Relaxed surfaces of LiPdNiSb (P4/nmm)

Miller indices refer to the conventional cell with roughly a = 4.3 Å, c = 6.3 Å. A slab's termination, or an adsorbate's site, needn't be the most stable one. Unless it was free, the lattice is the bulk crystal's, which may come from another functional.

A (100) slab (6 Li, 6 Ni, 6 Pd and 6 Sb atoms), relaxed in r2SCAN:
24
Lattice="4.2884 0 0 0 6.2735 0 0 0 25.0009" pbc="T T F"
Li 1.072 4.678 6.933
Sb 1.072 1.693 6.966
Pd 3.216 0.149 7.378
Ni 3.216 2.867 7.452
Ni 1.072 3.081 9.126
Pd 1.072 -0.001 9.244
Sb 3.216 4.528 9.271
Li 3.216 1.573 9.463
Sb 1.072 1.74 11.375
Li 1.072 4.663 11.388
Ni 3.216 3.168 11.495
Pd 3.216 6.212 11.463
Pd 1.072 0.061 13.538
Ni 1.072 3.106 13.506
Li 3.216 1.61 13.613
Sb 3.216 4.533 13.626
Li 1.072 4.701 15.538
Sb 1.072 1.746 15.73
Pd 3.216 0.001 15.757
Ni 3.216 3.193 15.875
Ni 1.072 3.407 17.549
Pd 1.072 6.124 17.623
Sb 3.216 4.581 18.035
Li 3.216 1.596 18.068

A (112) slab (10 Li, 10 Ni, 10 Pd and 10 Sb atoms), relaxed in r2SCAN:
40
Lattice="6.0647 0 0 0 8.7257 0 0 0 23.2347" pbc="T T F"
Li 3.032 2.237 7.038
Sb 0 2.297 7.04
Li 3.032 6.824 7.037
Sb 0 6.788 7.164
Pd 1.447 4.537 7.448
Pd 4.618 4.537 7.448
Ni 1.236 0.193 7.627
Ni 4.829 0.193 7.627
Sb 3.032 0.043 9.296
Ni 1.432 6.751 9.301
Ni 4.633 6.751 9.301
Pd 1.511 2.357 9.407
Pd 4.554 2.357 9.407
Li 0 4.566 9.546
Sb 3.032 4.716 9.536
Li 0 0.193 9.665
Sb 0 6.714 11.477
Pd 1.587 0.295 11.617
Pd 4.478 0.295 11.617
Ni 1.554 4.658 11.617
Ni 4.51 4.658 11.617
Li 3.032 6.805 11.552
Li 3.032 2.512 11.683
Sb 0 2.602 11.758
Li 0 0.397 13.57
Sb 3.032 4.6 13.699
Li 0 4.75 13.688
Pd 1.511 6.959 13.827
Pd 4.554 6.959 13.827
Sb 3.032 0.548 13.938
Ni 1.432 2.565 13.934
Ni 4.633 2.565 13.934
Ni 1.236 0.398 15.608
Ni 4.829 0.398 15.608
Pd 1.447 4.78 15.786
Pd 4.618 4.78 15.786
Sb 0 2.528 16.07
Li 3.032 2.492 16.198
Sb 0 7.019 16.195
Li 3.032 7.079 16.196

A (101) slab (6 Li, 6 Ni, 6 Pd and 6 Sb atoms), relaxed in r2SCAN:
24
Lattice="4.2884 0 0 0 7.5991 0 0 0 24.8624" pbc="T T F"
Li 1.072 0.825 7.242
Pd 1.072 5.944 8.311
Sb 1.072 3.29 8.537
Ni 3.216 2.094 8.582
Sb 3.216 7.289 9.01
Pd 3.216 4.598 9.69
Ni 1.072 0.961 9.794
Li 1.072 5.983 10.751
Li 3.216 2.066 10.935
Pd 1.072 3.431 11.296
Ni 3.216 7.164 11.573
Sb 1.072 0.772 12.386
Sb 3.216 4.746 12.476
Ni 1.072 5.953 13.289
Pd 3.216 2.087 13.566
Li 1.072 3.452 13.928
Li 3.216 7.135 14.111
Ni 3.216 4.557 15.068
Pd 1.072 0.92 15.172
Sb 1.072 5.828 15.853
Sb 3.216 2.229 16.325
Ni 1.072 3.424 16.28
Pd 3.216 7.173 16.551
Li 3.216 4.693 17.62

A (113) slab (24 Li, 24 Ni, 24 Pd and 24 Sb atoms), relaxed in r2SCAN:
96
Lattice="6.0647 0 0 0 22.1009 0 0 0 24.609" pbc="T T F"
Li 0 21.897 7.431
Li 3.032 10.903 7.507
Pd 1.535 19.649 7.47
Pd 4.53 19.649 7.47
Sb 3.032 21.808 7.536
Sb 0 10.841 7.591
Li 3.032 14.953 8.128
Li 0 3.909 8.198
Sb 3.032 3.954 8.212
Sb 0 15.013 8.19
Ni 1.812 1.747 8.37
Ni 4.252 1.747 8.37
Ni 1.233 12.842 8.428
Ni 4.832 12.842 8.428
Li 0 8.247 8.892
Pd 1.495 17.158 8.855
Pd 4.569 17.158 8.855
Pd 1.603 6.05 9.161
Pd 4.462 6.05 9.161
Sb 3.032 8.378 9.238
Li 3.032 19.278 9.459
Sb 0 19.385 9.558
Ni 1.453 10.399 9.664
Ni 4.611 10.399 9.664
Ni 1.592 21.45 9.683
Ni 4.473 21.45 9.683
Sb 0 1.311 9.971
Sb 3.032 12.415 10.028
Li 3.032 1.385 10.372
Li 0 12.466 10.407
Pd 1.512 3.533 10.524
Pd 4.552 3.533 10.524
Pd 1.505 14.677 10.519
Pd 4.56 14.677 10.519
Li 0 16.828 10.976
Sb 3.032 16.929 11.033
Li 3.032 5.669 11.213
Ni 1.473 7.897 11.21
Ni 4.592 7.897 11.21
Sb 0 5.758 11.271
Ni 1.501 18.945 11.613
Ni 4.563 18.945 11.613
Sb 0 9.892 11.72
Li 3.032 9.901 11.79
Sb 3.032 20.974 11.782
Li 0 21.04 11.879
Pd 1.442 1.113 12.291
Pd 4.623 1.113 12.291
Pd 1.591 12.068 12.318
Pd 4.474 12.068 12.318
Li 3.032 14.242 12.73
Li 0 3.28 12.819
Sb 0 14.308 12.827
Sb 3.032 3.289 12.889
Ni 1.531 16.337 12.996
Ni 4.534 16.337 12.996
Sb 3.032 7.423 13.338
Ni 1.56 5.284 13.399
Ni 4.505 5.284 13.399
Li 0 7.512 13.396
Sb 0 18.353 13.576
Li 3.032 18.454 13.633
Pd 1.52 9.648 14.085
Pd 4.545 9.648 14.085
Pd 1.528 20.605 14.09
Pd 4.537 20.605 14.09
Li 3.032 0.715 14.202
Li 0 11.796 14.237
Sb 0 0.766 14.581
Sb 3.032 11.87 14.638
Ni 1.579 2.782 14.945
Ni 4.486 2.782 14.945
Ni 1.44 13.832 14.926
Ni 4.624 13.832 14.926
Sb 3.032 15.896 15.051
Li 0 16.004 15.15
Sb 0 4.803 15.371
Pd 1.43 7.131 15.448
Pd 4.635 7.131 15.448
Li 3.032 4.934 15.717
Pd 1.537 18.124 15.754
Pd 4.528 18.124 15.754
Ni 1.799 0.339 16.181
Ni 4.265 0.339 16.181
Ni 1.22 11.434 16.239
Ni 4.845 11.434 16.239
Sb 0 9.227 16.397
Li 3.032 9.271 16.411
Sb 3.032 20.269 16.419
Li 0 20.329 16.481
Sb 3.032 2.34 17.018
Li 0 2.278 17.102
Sb 0 13.474 17.073
Pd 1.498 15.633 17.139
Pd 4.567 15.633 17.139
Li 3.032 13.385 17.178
